Relaxed point defects in Ga2AlAsTe3 (P2221)

Each is one defect in a periodic cell, named by the atoms that it adds and removes. Nearby atoms may have rearranged, and its site needn't be the most stable one. Unless it was free, the lattice is the bulk crystal's, which may come from another functional.

One interstitial As atom (Al8As9Ga16Te24, charge +2, atomic moments summing to 0.5 μB), loosely relaxed in r2SCAN:
57
Lattice="11.8539 0 0 5.9269 0 11.6155 5.9269 -11.7792 0" pbc="T T T"
As 7.414 -0.016 0.003
Te 10.276 -8.755 0.06
Te 16.194 -8.795 0.11
Te 7.516 -5.927 0.109
Al 11.86 -10.398 1.41
Al 17.794 -10.411 1.435
Ga 2.961 -1.315 1.425
Ga 11.878 -4.556 1.457
Ga 5.901 -4.501 1.543
Ga 8.88 -1.403 1.451
Te 7.604 -8.797 2.718
Te 13.491 -8.79 2.736
As 10.398 -11.772 2.875
Te 16.084 -5.98 2.932
Te 10.21 -5.859 2.939
As 10.393 -0.05 2.878
Te 13.49 -2.983 2.978
Te 7.55 -3.044 3.082
Ga 11.744 -7.479 4.216
Ga 8.88 -10.473 4.334
Ga 14.803 -10.509 4.301
Ga 5.997 -7.358 4.275
Al 5.974 -1.331 4.329
Al 11.864 -1.417 4.357
Te 13.154 -5.598 5.508
As 13.332 -11.757 5.82
Te 16.296 -8.95 5.82
Te 7.534 -5.948 5.836
Te 10.244 -2.972 5.759
Te 4.431 -2.909 5.771
As 13.354 -0.056 5.807
Te 10.229 -8.816 5.907
As 15.634 -5.967 6.042
Al 17.849 -10.479 7.291
Al 11.859 -10.387 7.276
Ga 6.079 -4.379 7.308
Ga 8.892 -1.303 7.29
Ga 14.811 -1.35 7.314
Ga 11.762 -4.4 7.442
Te 19.426 -8.786 8.551
Te 13.448 -8.709 8.566
As 16.329 -11.777 8.747
Te 10.192 -5.945 8.701
As 4.467 -0.003 8.735
Te 16.168 -5.716 8.764
Te 7.639 -2.986 8.914
Te 13.491 -3.034 8.914
Ga 14.816 -10.38 10.122
Ga 17.82 -7.329 10.108
Ga 20.75 -10.434 10.178
Ga 11.841 -7.246 10.194
Al 5.95 -1.386 10.188
Al 11.854 -1.398 10.211
Te 19.409 -5.883 11.542
Te 16.219 -3.025 11.523
As 13.351 -11.744 11.581
Te 10.275 -3.01 11.566

One interstitial Ga atom (Al8As8Ga17Te24, charge +3), relaxed in r2SCAN:
57
Lattice="11.8539 0 0 5.9269 0 11.6155 5.9269 -11.7792 0" pbc="T T T"
As 7.389 -11.755 0.022
As 13.324 -11.76 0.035
Te 10.247 -8.761 0.122
Te 16.186 -8.788 0.089
Te 7.531 -5.914 0.097
Ga 11.712 -4.691 1.346
Ga 5.98 -4.373 1.435
Ga 3.041 -1.256 1.427
Al 11.857 -10.355 1.452
Al 17.774 -10.367 1.473
Ga 8.877 -1.33 1.497
Te 7.513 -8.702 2.784
Te 13.474 -8.724 2.768
Te 16.182 -5.96 2.797
As 10.381 -11.714 2.94
As 16.296 -11.747 2.936
Te 13.289 -2.886 2.874
Te 10.17 -5.826 3.021
Te 7.55 -3.01 3.088
Ga 11.812 -7.322 4.295
Al 5.963 -1.318 4.327
Ga 8.859 -10.361 4.37
Ga 14.78 -10.399 4.368
Ga 14.782 -4.471 4.408
Ga 17.803 -7.316 4.463
Al 11.789 -1.31 4.464
Te 10.23 -2.986 5.749
As 13.317 -11.761 5.846
As 19.243 -11.729 5.837
Te 7.576 -5.858 5.806
Te 16.151 -8.771 5.944
Te 10.258 -8.749 5.933
Te 16.317 -2.897 5.92
Te 13.428 -6.007 6.019
Al 11.831 -10.386 7.292
Al 17.763 -10.367 7.306
Ga 8.855 -1.347 7.321
Ga 17.857 -4.684 7.441
Ga 11.774 -4.398 7.388
Ga 14.689 -1.294 7.378
Te 13.421 -8.766 8.643
Te 19.388 -8.74 8.586
As 16.294 -11.769 8.742
As 22.216 -11.777 8.748
Te 10.192 -5.906 8.704
Te 16.1 -5.884 8.823
Te 7.535 -3.025 8.898
Te 13.451 -3.032 8.935
Ga 14.815 -10.409 10.185
Ga 20.704 -10.411 10.167
Ga 17.78 -7.301 10.174
Ga 11.83 -7.23 10.189
Al 5.917 -1.391 10.201
Al 11.843 -1.35 10.209
Te 10.234 -2.984 11.528
Te 16.15 -2.973 11.549
Te 19.419 -5.904 11.606

One interstitial Ga atom (Al8As8Ga17Te24, charge +1), relaxed in r2SCAN:
57
Lattice="11.8539 0 0 5.9269 0 11.6155 5.9269 -11.7792 0" pbc="T T T"
Te 7.55 -5.916 0.011
Te 13.553 -5.887 0.01
As 7.409 -0.012 0.009
Te 10.283 -8.785 0.069
Te 16.189 -8.794 0.095
Al 11.853 -10.412 1.437
Al 17.779 -10.406 1.442
Ga 11.866 -4.552 1.441
Ga 2.938 -1.341 1.443
Ga 5.94 -4.531 1.484
Ga 8.882 -1.392 1.465
Te 7.605 -8.815 2.711
Te 13.443 -8.765 2.768
Te 16.139 -6.011 2.816
Te 10.146 -5.908 2.797
As 4.466 -0.028 2.899
As 10.37 -0.025 2.901
Te 13.454 -2.993 3.008
Te 7.549 -3.064 3.072
Ga 11.71 -7.344 4.241
Ga 8.891 -10.465 4.336
Ga 14.763 -10.477 4.307
Ga 6.037 -7.285 4.253
Al 5.943 -1.405 4.347
Al 11.849 -1.392 4.374
Te 13.196 -5.679 5.586
Te 10.23 -2.962 5.75
As 13.299 -11.772 5.816
Te 16.307 -8.917 5.791
Te 16.254 -2.984 5.808
As 13.349 -0.029 5.814
Te 10.223 -8.79 5.892
Te 7.579 -5.935 5.855
Ga 15.902 -6.023 5.986
Al 11.84 -10.372 7.26
Al 17.832 -10.448 7.291
Ga 14.803 -1.354 7.304
Ga 8.88 -1.302 7.282
Ga 6.08 -4.458 7.39
Ga 11.752 -4.459 7.364
Te 13.45 -8.713 8.542
Te 19.401 -8.774 8.578
As 10.38 -11.771 8.723
As 16.317 -11.769 8.734
Te 10.168 -5.913 8.722
Te 16.212 -5.733 8.896
Te 7.63 -2.955 8.931
Te 13.452 -3.035 8.874
Ga 14.806 -10.378 10.121
Ga 20.743 -10.431 10.174
Ga 17.853 -7.286 10.191
Ga 11.833 -7.246 10.161
Al 5.935 -1.362 10.186
Al 11.852 -1.391 10.199
Te 16.203 -2.995 11.521
As 13.339 -11.743 11.592
Te 10.285 -3.001 11.565

One interstitial Ga atom (Al8As8Ga17Te24, charge +2, atomic moments summing to 0.6 μB), relaxed in r2SCAN:
57
Lattice="11.8539 0 0 5.9269 0 11.6155 5.9269 -11.7792 0" pbc="T T T"
As 7.405 -0.015 0.006
Te 10.279 -8.759 0.058
Te 16.197 -8.777 0.103
Te 7.527 -5.93 0.089
Al 11.852 -10.4 1.422
Al 17.781 -10.408 1.436
Ga 2.945 -1.326 1.434
Ga 11.861 -4.551 1.467
Ga 5.929 -4.488 1.526
Ga 8.882 -1.392 1.453
Te 7.64 -8.828 2.701
Te 13.463 -8.75 2.733
Te 10.154 -5.878 2.868
As 4.473 -0.017 2.889
As 10.377 -0.03 2.895
Te 16.183 -6.005 2.981
Te 13.476 -2.984 2.995
Te 7.564 -3.053 3.081
Ga 11.716 -7.404 4.219
Ga 8.899 -10.48 4.346
Ga 14.756 -10.475 4.285
Ga 6.136 -7.342 4.29
Al 5.948 -1.39 4.338
Al 11.854 -1.404 4.37
Te 13.156 -5.647 5.547
Te 10.229 -2.968 5.747
As 13.304 -11.764 5.813
Te 16.317 -8.901 5.779
Te 16.24 -2.972 5.794
As 13.338 -0.03 5.818
Te 10.229 -8.799 5.899
Te 7.633 -5.926 5.866
Ga 15.736 -6.069 5.972
Al 11.848 -10.376 7.269
Al 17.833 -10.445 7.311
Ga 6.087 -4.429 7.321
Ga 14.791 -1.35 7.32
Ga 8.882 -1.301 7.276
Ga 11.743 -4.437 7.396
Te 13.456 -8.706 8.548
Te 19.423 -8.765 8.566
As 10.382 -11.771 8.732
As 16.314 -11.774 8.742
Te 10.173 -5.921 8.733
Te 16.176 -5.764 8.748
Te 7.622 -2.969 8.911
Te 13.462 -3.044 8.892
Ga 14.805 -10.377 10.123
Ga 17.829 -7.305 10.14
Ga 20.742 -10.427 10.185
Ga 11.844 -7.239 10.172
Al 5.936 -1.373 10.188
Al 11.847 -1.403 10.204
Te 16.213 -3.014 11.525
As 13.341 -11.742 11.585
Te 19.422 -5.87 11.578
Te 10.269 -3.017 11.568

One interstitial Al atom (Al9As8Ga16Te24, charge +3), relaxed in r2SCAN:
57
Lattice="11.8539 0 0 5.9269 0 11.6155 5.9269 -11.7792 0" pbc="T T T"
As 7.404 -11.731 0.009
Te 10.259 -8.719 0.121
Te 16.173 -8.737 0.099
Te 7.581 -5.817 0.054
Al 11.861 -10.359 1.443
Al 5.935 -10.321 1.451
Ga 11.84 -4.483 1.462
Ga 5.93 -4.416 1.471
Ga 2.971 -1.3 1.465
Ga 8.873 -1.3 1.477
Te 7.56 -8.685 2.742
Te 13.474 -8.679 2.71
As 10.381 -11.72 2.908
As 16.307 -11.718 2.903
Te 16.116 -5.802 2.856
Te 10.208 -5.788 2.962
Te 13.436 -2.945 3.003
Te 7.545 -2.968 3.053
Ga 6.041 -7.022 4.198
Ga 8.866 -10.366 4.327
Ga 14.701 -10.426 4.265
Ga 11.793 -7.317 4.254
Al 5.922 -1.343 4.341
Al 11.846 -1.332 4.36
Te 16.344 -8.824 5.723
Te 13.43 -5.721 5.656
Te 10.268 -2.966 5.715
Te 16.159 -2.935 5.694
As 13.333 -11.764 5.812
As 19.257 -11.728 5.802
Te 10.252 -8.728 5.894
Te 7.604 -5.862 5.855
Al 11.804 -10.405 7.182
Al 14.817 -7.26 7.233
Ga 5.966 -4.39 7.17
Al 17.833 -10.4 7.328
Ga 8.877 -1.354 7.284
Ga 14.799 -1.306 7.278
Ga 11.814 -4.395 7.362
Te 19.418 -8.704 8.559
As 16.323 -11.778 8.717
As 10.385 -11.74 8.717
Te 10.172 -5.866 8.656
Te 13.314 -8.826 8.767
Te 16.202 -5.751 8.835
Te 7.524 -3.015 8.863
Te 13.489 -2.986 8.876
Ga 14.917 -10.455 10.231
Ga 20.745 -10.378 10.153
Ga 17.856 -7.337 10.214
Al 11.875 -1.357 10.201
Al 5.936 -1.344 10.176
Ga 11.732 -7.027 10.301
Te 10.254 -2.944 11.525
As 19.269 -11.726 11.614
Te 19.404 -5.816 11.581
Te 16.197 -2.923 11.552

Te in place of one Ga atom (Al8As8Ga15Te25, charge +3), loosely relaxed in r2SCAN:
56
Lattice="11.8539 0 0 5.9269 0 11.6155 5.9269 -11.7792 0" pbc="T T T"
Te 13.652 -6.009 0.039
Te 7.542 -5.947 0.044
Te 10.204 -8.79 0.087
Te 16.216 -8.748 0.06
Al 5.967 -10.369 1.358
Ga 11.931 -4.688 1.409
Al 11.791 -10.337 1.52
Ga 5.873 -4.669 1.525
Ga 2.955 -1.384 1.464
Te 8.819 -1.319 1.464
Te 7.557 -8.786 2.753
Te 13.446 -8.725 2.779
Te 10.24 -5.956 2.865
Te 15.997 -5.971 2.881
As 4.475 -0.064 2.922
As 16.339 -11.589 2.992
Te 13.397 -3.036 2.971
Te 7.471 -3.481 3.464
Ga 17.68 -7.339 4.209
Ga 8.919 -10.433 4.349
Al 11.869 -1.395 4.342
Ga 14.712 -10.321 4.422
Ga 11.881 -7.228 4.397
Al 5.913 -1.462 4.436
Te 7.437 -5.583 5.513
Te 10.318 -2.979 5.717
As 19.238 -11.748 5.778
Te 13.531 -5.867 5.842
Te 16.065 -2.972 5.757
As 7.399 -0.018 5.824
Te 10.257 -8.769 5.895
Te 16.208 -8.704 5.952
Al 11.854 -10.374 7.249
Al 17.775 -10.385 7.244
Ga 8.958 -1.326 7.24
Ga 11.86 -4.549 7.279
Ga 5.935 -4.264 7.272
Ga 14.717 -1.309 7.306
Te 19.352 -8.669 8.497
Te 13.462 -8.728 8.556
As 16.307 -11.743 8.719
Te 10.173 -5.866 8.677
As 4.462 -0.015 8.692
Te 7.668 -3.014 8.816
Te 13.411 -2.993 8.866
Te 16.274 -5.533 9.054
Ga 14.746 -10.427 10.123
Ga 20.828 -10.312 10.055
Ga 11.842 -7.214 10.096
Al 5.952 -1.473 10.087
Al 11.825 -1.374 10.169
Ga 17.884 -7.34 10.287
Te 16.272 -3.477 11.1
As 19.183 -11.542 11.494
Te 10.337 -3.001 11.596
As 7.382 -0.073 11.591

Te in place of one Ga atom (Al8As8Ga15Te25, charge +1), relaxed in r2SCAN:
56
Lattice="11.8539 0 0 5.9269 0 11.6155 5.9269 -11.7792 0" pbc="T T T"
Te 13.487 -5.89 0.001
As 7.39 -0.052 0.024
Te 10.278 -8.802 0.083
Te 16.179 -8.784 0.067
Al 11.855 -10.418 1.445
Al 17.775 -10.365 1.441
Te 5.948 -4.475 1.413
Ga 2.905 -1.344 1.442
Ga 11.843 -4.535 1.46
Ga 8.901 -1.352 1.533
Te 7.54 -8.752 2.766
Te 13.443 -8.763 2.763
As 16.331 -11.744 2.921
Te 16.049 -6.004 2.939
Te 10.188 -5.875 2.902
As 4.465 -0.043 2.889
Te 13.44 -3.018 3.024
Te 7.813 -2.94 3.369
Ga 8.903 -10.433 4.33
Ga 14.802 -10.407 4.344
Ga 11.837 -7.244 4.325
Ga 5.96 -7.314 4.389
Al 5.958 -1.377 4.399
Al 11.865 -1.374 4.37
Te 16.156 -2.978 5.696
As 13.339 -11.756 5.826
As 19.27 -11.768 5.804
Te 7.534 -5.892 5.842
Te 13.519 -5.926 5.778
Te 10.335 -2.994 5.785
Te 10.263 -8.779 5.876
Te 16.18 -8.777 5.912
Al 17.795 -10.38 7.241
Al 11.842 -10.387 7.25
Ga 11.939 -4.535 7.292
Ga 17.696 -4.53 7.255
Ga 8.875 -1.354 7.277
Ga 14.801 -1.352 7.279
Te 13.474 -8.768 8.528
Te 19.378 -8.752 8.586
As 16.303 -11.752 8.688
As 22.217 -11.768 8.713
Te 10.24 -5.865 8.701
Te 16.091 -5.896 8.75
Te 7.449 -3.011 8.801
Te 13.489 -3.011 8.883
Ga 14.8 -10.414 10.137
Ga 11.828 -7.336 10.068
Al 11.823 -1.38 10.14
Ga 20.694 -10.442 10.155
Ga 17.776 -7.247 10.158
Al 5.895 -1.372 10.18
Te 9.947 -2.911 11.236
Te 13.602 -6.067 11.496
As 13.303 -11.746 11.602
Te 16.178 -2.983 11.561

Te in place of one Ga atom (Al8As8Ga15Te25, charge +2, atomic moments summing to 0.6 μB), relaxed in r2SCAN:
56
Lattice="11.8539 0 0 5.9269 0 11.6155 5.9269 -11.7792 0" pbc="T T T"
Te 7.54 -5.954 0.031
Te 13.618 -6.003 0.04
As 1.446 -0.057 0
Te 10.197 -8.766 0.072
Te 16.198 -8.786 0.08
Al 5.967 -10.37 1.429
Ga 11.903 -4.648 1.405
Te 8.855 -1.272 1.389
Al 11.782 -10.332 1.486
Ga 5.891 -4.636 1.504
Ga 2.949 -1.374 1.471
Te 7.574 -8.758 2.772
Te 13.458 -8.749 2.779
Te 10.239 -5.957 2.864
Te 16.027 -5.956 2.873
As 4.472 -0.045 2.914
Te 13.406 -3.036 2.989
As 16.415 -11.582 3.103
Te 7.524 -3.389 3.349
Ga 5.857 -7.294 4.245
Ga 8.916 -10.429 4.357
Ga 14.76 -10.311 4.45
Ga 11.886 -7.235 4.375
Al 5.935 -1.445 4.396
Al 11.909 -1.385 4.398
Te 7.485 -5.585 5.509
Te 10.321 -2.984 5.726
Te 16.114 -2.97 5.747
As 19.273 -11.749 5.826
Te 13.526 -5.87 5.823
As 7.397 -0.006 5.814
Te 10.276 -8.773 5.896
Te 16.218 -8.666 5.981
Ga 8.911 -1.346 7.236
Al 11.851 -10.392 7.261
Al 17.777 -10.374 7.255
Ga 11.853 -4.569 7.277
Ga 5.941 -4.35 7.261
Ga 14.762 -1.328 7.319
Te 19.369 -8.672 8.505
Te 13.447 -8.738 8.569
As 16.272 -11.751 8.686
Te 10.168 -5.873 8.697
As 4.469 -0.023 8.724
Te 7.624 -3.026 8.826
Te 16.24 -5.667 8.909
Te 13.41 -3.012 8.856
Ga 14.746 -10.432 10.135
Ga 20.785 -10.344 10.069
Ga 11.82 -7.236 10.121
Al 5.93 -1.482 10.144
Al 11.778 -1.392 10.117
Ga 17.859 -7.306 10.237
Te 16.243 -3.433 11.165
As 19.083 -11.567 11.429
Te 10.306 -3.004 11.583

Te in place of one Al atom (Al7As8Ga16Te25, charge +1), relaxed in r2SCAN:
56
Lattice="11.8539 0 0 5.9269 0 11.6155 5.9269 -11.7792 0" pbc="T T T"
Te 10.307 -8.799 0.044
Te 15.84 -8.456 0.024
Te 7.588 -5.887 0
Al 11.846 -10.422 1.441
Te 17.723 -10.386 1.405
Ga 8.79 -1.432 1.424
Ga 5.929 -4.554 1.459
Ga 11.821 -4.619 1.471
Ga 3.017 -1.445 1.511
Te 13.408 -8.78 2.805
Te 7.883 -8.391 2.788
As 10.37 -11.769 2.917
Te 16.136 -5.887 2.905
Te 10.176 -5.909 3.043
Te 13.444 -3.08 3.034
As 10.203 -0.169 3.019
Te 7.488 -3.045 3.058
Ga 8.895 -10.323 4.321
Ga 6.007 -7.192 4.302
Ga 14.751 -10.412 4.395
Ga 11.863 -7.3 4.441
Al 5.914 -1.372 4.378
Al 11.888 -1.43 4.383
Te 10.276 -3.014 5.728
Te 16.178 -2.964 5.739
As 19.275 -11.744 5.752
Te 16.24 -8.773 5.811
Te 13.526 -5.884 5.802
As 7.39 -0.015 5.849
Te 7.562 -5.869 5.863
Te 10.294 -8.804 5.976
Al 17.774 -10.399 7.191
Al 11.874 -10.41 7.317
Ga 11.893 -4.527 7.266
Ga 17.752 -4.52 7.281
Ga 8.883 -1.384 7.274
Ga 14.807 -1.306 7.272
Te 19.36 -8.745 8.484
Te 13.44 -8.746 8.628
Te 10.213 -5.837 8.685
Te 16.098 -5.841 8.74
As 10.403 -0.013 8.667
As 22.224 -11.751 8.767
Te 7.523 -3.039 8.843
Te 13.468 -2.994 8.83
Ga 14.86 -10.422 10.1
Ga 20.679 -10.345 10.13
Ga 17.768 -7.277 10.059
Ga 11.813 -7.195 10.169
Al 11.856 -1.383 10.156
Al 17.755 -1.437 10.153
Te 10.296 -3.03 11.514
Te 16.18 -3.033 11.539
As 7.573 -0.183 11.492
As 19.25 -11.766 11.596
Te 19.403 -5.92 11.553

As in place of one Ga atom (Al8As9Ga15Te24, charge +2), relaxed in r2SCAN:
56
Lattice="11.8539 0 0 5.9269 0 11.6155 5.9269 -11.7792 0" pbc="T T T"
Te 7.556 -5.944 0.03
Te 10.261 -8.817 0.098
Te 16.203 -8.751 0.055
Te 13.58 -5.943 0.053
Al 17.775 -10.395 1.378
Ga 11.866 -4.61 1.438
Al 11.856 -10.394 1.493
Ga 5.909 -4.613 1.498
Ga 2.952 -1.38 1.467
As 8.862 -1.425 1.467
Te 7.528 -8.798 2.745
Te 13.451 -8.729 2.767
As 16.266 -11.73 2.895
Te 10.21 -5.946 2.879
Te 16.044 -5.929 2.866
As 4.475 -0.047 2.918
Te 13.411 -3.034 3.001
Te 7.566 -3.287 3.284
Ga 5.862 -7.292 4.234
Ga 8.907 -10.425 4.339
Al 11.846 -1.39 4.334
Ga 14.737 -10.379 4.358
Ga 11.875 -7.229 4.377
Al 5.935 -1.434 4.412
Te 7.46 -5.597 5.541
Te 10.299 -2.979 5.73
Te 16.117 -2.978 5.739
As 19.235 -11.754 5.773
Te 13.53 -5.882 5.831
As 7.409 -0.008 5.828
Te 10.255 -8.765 5.886
Te 16.215 -8.751 5.891
Al 11.86 -10.363 7.245
Al 17.778 -10.387 7.247
Ga 11.852 -4.558 7.266
Ga 5.922 -4.359 7.287
Ga 8.934 -1.339 7.277
Ga 14.742 -1.324 7.273
Te 19.354 -8.708 8.546
Te 13.477 -8.727 8.56
As 16.323 -11.756 8.732
Te 10.172 -5.872 8.686
As 4.457 -0.001 8.681
Te 7.607 -3.014 8.845
Te 13.42 -3.006 8.833
Te 16.228 -5.557 9.027
Ga 14.773 -10.42 10.135
Ga 20.799 -10.37 10.106
Ga 11.846 -7.221 10.101
Al 5.923 -1.427 10.123
Ga 17.84 -7.281 10.248
Al 11.861 -1.385 10.187
Te 16.136 -3.223 11.314
As 19.296 -11.715 11.598
Te 10.317 -3 11.572
As 7.389 -0.044 11.598

Ga in place of one Te atom (Al8As8Ga17Te23, charge +1), relaxed in r2SCAN:
56
Lattice="11.8539 0 0 5.9269 0 11.6155 5.9269 -11.7792 0" pbc="T T T"
Te 16.154 -8.895 0.04
Te 10.242 -8.783 0.06
Al 11.846 -10.378 1.429
Al 17.761 -10.417 1.473
Ga 11.847 -4.528 1.461
Ga 6.035 -4.172 1.464
Ga 2.9 -1.282 1.511
Ga 8.894 -1.341 1.472
Te 4.496 -5.977 2.548
Te 13.46 -8.742 2.739
Te 7.525 -8.77 2.769
Te 10.14 -5.873 2.838
As 10.386 -11.747 2.926
As 10.388 -0.022 2.936
Te 13.465 -3.035 3.045
Te 7.612 -2.967 3.137
Ga 14.802 -10.41 4.326
Ga 5.956 -7.208 4.307
Ga 11.805 -7.236 4.275
Ga 8.894 -10.401 4.364
Al 5.926 -1.363 4.385
Al 11.864 -1.423 4.393
Te 13.474 -5.923 5.749
Te 16.203 -3.016 5.708
As 19.269 -11.776 5.803
Te 16.209 -8.754 5.837
Te 7.536 -5.861 5.839
Te 10.291 -3.045 5.776
As 7.421 -0.002 5.8
Te 10.276 -8.742 5.902
Al 11.849 -10.418 7.213
Al 17.789 -10.364 7.22
Ga 14.821 -1.37 7.247
Ga 11.915 -4.58 7.306
Ga 17.73 -4.546 7.321
Ga 8.872 -1.385 7.275
Te 13.554 -8.838 8.466
Te 19.388 -8.744 8.563
As 4.462 -0.027 8.684
As 10.395 -0.001 8.671
Te 16.069 -5.904 8.758
Te 13.471 -3.012 8.844
Te 7.537 -3.053 8.866
Te 10.49 -5.788 9.116
Ga 14.834 -10.462 10.133
Ga 20.69 -10.489 10.098
Ga 17.772 -7.25 10.145
Al 11.844 -1.371 10.142
Ga 12.012 -7.642 10.163
Al 5.921 -1.408 10.172
Te 16.169 -3.002 11.538
As 13.3 -11.757 11.605
Ga 12.834 -5.878 11.595
Te 19.404 -5.893 11.614
Te 10.219 -2.88 11.571
As 13.31 -0.02 11.614

Ga in place of one Te atom (Al8As8Ga17Te23, charge +3), loosely relaxed in r2SCAN:
56
Lattice="11.8539 0 0 5.9269 0 11.6155 5.9269 -11.7792 0" pbc="T T T"
Te 16.257 -8.78 0.077
Ga 8.329 -7.159 0.77
Ga 11.778 -4.479 1.307
Al 17.71 -10.462 1.431
Ga 8.859 -1.313 1.427
Al 11.851 -10.436 1.467
Ga 2.853 -1.333 1.459
Ga 5.594 -4.01 1.862
Te 13.434 -8.749 2.7
Te 16.221 -6.015 2.658
Te 9.97 -5.883 2.679
Te 7.415 -8.824 2.85
As 4.43 -0.022 2.901
As 10.347 -0.033 2.929
Te 13.383 -3.076 2.988
Te 7.581 -2.966 3.117
Ga 11.714 -7.33 4.182
Ga 14.788 -10.395 4.328
Ga 8.937 -10.451 4.383
Ga 5.875 -7.165 4.44
Al 11.831 -1.434 4.377
Al 5.908 -1.329 4.432
Te 13.339 -5.871 5.559
Te 10.252 -3.062 5.745
Te 16.164 -2.978 5.714
As 19.238 -11.774 5.778
As 13.329 -11.723 5.827
Te 7.527 -5.813 5.848
Te 10.23 -8.724 5.884
Te 16.147 -8.747 5.889
Al 17.78 -10.359 7.218
Ga 8.851 -1.388 7.244
Al 11.845 -10.328 7.261
Ga 11.888 -4.58 7.284
Ga 17.711 -4.485 7.319
Ga 14.792 -1.322 7.253
Te 13.542 -8.745 8.549
Te 19.408 -8.71 8.515
As 10.392 -0.039 8.642
As 10.372 -11.745 8.672
Te 16.034 -5.863 8.718
Te 13.469 -3.015 8.799
Te 7.528 -3.033 8.862
Te 10.646 -5.859 9.178
Ga 14.776 -10.521 10.037
Ga 17.805 -7.175 10.02
Ga 20.746 -10.37 10.1
Al 5.89 -1.385 10.129
Al 11.884 -1.364 10.115
Ga 12.314 -7.373 10.47
Te 16.257 -8.885 11.528
Te 16.083 -2.975 11.45
Te 10.225 -2.933 11.504
As 13.283 -11.769 11.575
As 19.254 -11.737 11.574
Te 19.383 -5.903 11.598

Ga in place of one Te atom (Al8As8Ga17Te23, charge -1), loosely relaxed in r2SCAN:
56
Lattice="11.8539 0 0 5.9269 0 11.6155 5.9269 -11.7792 0" pbc="T T T"
As 13.319 -11.758 0.034
Te 16.185 -8.801 0.079
Ga 10.585 -8.617 0.196
Al 17.742 -10.453 1.44
Ga 11.91 -4.614 1.352
Al 11.813 -10.333 1.479
Ga 5.941 -4.554 1.452
Ga 2.901 -1.361 1.461
Ga 8.855 -1.371 1.464
Te 10.242 -6.443 2.349
Te 7.518 -8.834 2.747
Te 13.545 -8.832 2.822
Te 16.147 -5.928 2.874
As 4.46 -0.047 2.92
As 10.367 -0.04 2.931
Te 7.555 -3.065 3.044
Te 13.416 -3.084 3.036
Ga 8.875 -10.48 4.337
Ga 11.831 -7.376 4.251
Ga 5.95 -7.254 4.331
Ga 14.857 -10.44 4.406
Al 5.946 -1.407 4.369
Al 11.856 -1.412 4.377
Te 7.625 -5.895 5.747
Te 13.369 -5.845 5.657
Te 16.211 -2.999 5.722
As 13.327 -11.77 5.828
Te 10.246 -2.929 5.796
As 13.321 -0.019 5.827
Te 10.232 -8.806 5.86
Te 16.241 -8.786 5.917
Ga 5.984 -4.534 7.234
Al 11.834 -10.384 7.265
Al 17.795 -10.395 7.322
Ga 11.827 -4.538 7.273
Ga 14.805 -1.377 7.281
Ga 8.888 -1.238 7.383
Te 13.4 -8.745 8.574
Te 19.362 -8.737 8.611
Te 16.161 -5.837 8.623
Te 10.155 -5.881 8.67
As 16.287 -0.003 8.72
Te 7.538 -2.986 8.836
As 16.253 -11.604 8.857
Te 13.419 -3.004 8.853
Ga 11.795 -7.267 10.097
Ga 20.695 -10.413 10.151
Ga 17.684 -7.185 10.249
Al 5.922 -1.38 10.183
Al 11.829 -1.313 10.175
Ga 14.849 -10.026 10.497
Te 19.524 -5.722 11.414
Te 13.459 -5.886 11.518
Te 16.182 -3.006 11.535
As 13.313 -11.75 11.6
Te 10.297 -2.967 11.551

Ga in place of one Te atom (Al8As8Ga17Te23, charge -3), relaxed in r2SCAN:
56
Lattice="11.8539 0 0 5.9269 0 11.6155 5.9269 -11.7792 0" pbc="T T T"
Te 16.192 -8.779 0.041
Te 8.159 -6.706 0.046
As 13.199 -11.649 0.063
Ga 6.3 -4.633 0.991
Al 17.731 -10.386 1.446
Al 11.582 -10.13 1.431
Ga 2.874 -1.23 1.424
Ga 11.856 -4.499 1.461
Ga 8.764 -1.274 1.515
Te 4.468 -5.882 2.69
Te 7.542 -8.853 2.818
Te 13.443 -8.722 2.771
As 10.348 -11.749 2.921
As 16.277 -11.75 2.936
Te 10.238 -5.899 2.906
Te 13.437 -2.959 3.022
Te 7.533 -2.986 3.066
Ga 5.955 -7.18 4.263
Al 5.922 -1.376 4.302
Ga 8.842 -10.488 4.4
Ga 14.787 -10.361 4.357
Ga 11.884 -7.245 4.362
Al 11.821 -1.39 4.387
Te 16.177 -2.959 5.683
Te 7.608 -5.878 5.781
Te 13.496 -5.864 5.822
Te 10.29 -3.047 5.769
As 7.374 -0.001 5.768
Te 10.243 -8.791 5.897
Te 16.246 -8.744 5.867
As 13.294 -0.034 5.875
Al 11.786 -10.463 7.223
Ga 17.792 -4.513 7.194
Al 17.769 -10.362 7.289
Ga 14.776 -1.414 7.321
Ga 8.87 -1.342 7.254
Ga 11.902 -4.534 7.367
Te 13.438 -8.895 8.415
Te 19.347 -8.722 8.604
Te 16.144 -5.765 8.629
As 16.262 -11.734 8.683
As 16.251 -0.031 8.733
Te 7.5 -3.008 8.804
Te 10.416 -5.837 9.024
Te 13.425 -2.998 8.966
Ga 20.657 -10.409 10.163
Ga 14.865 -10.277 10.225
Ga 12.126 -7.432 10.155
Al 17.739 -1.405 10.199
Al 11.758 -1.294 10.207
Ga 17.566 -7.242 10.273
Te 19.368 -5.753 11.517
Te 10.142 -2.836 11.537
As 13.237 -11.702 11.565
Ga 16.094 -8.684 11.555
Te 16.113 -2.953 11.593
